Relaxed crystal structures

BaMgS2 (R-3m), relaxed in r2SCAN+rVV10:
{"group": "R-3m", "cell": {"a": 4.078, "c": 20.271}, "sites": [["Ba", "3a", 0, 0, 0], ["Mg", "3b", 0, 0, 0.5], ["S", "6c", 0, 0, 0.2343]]}
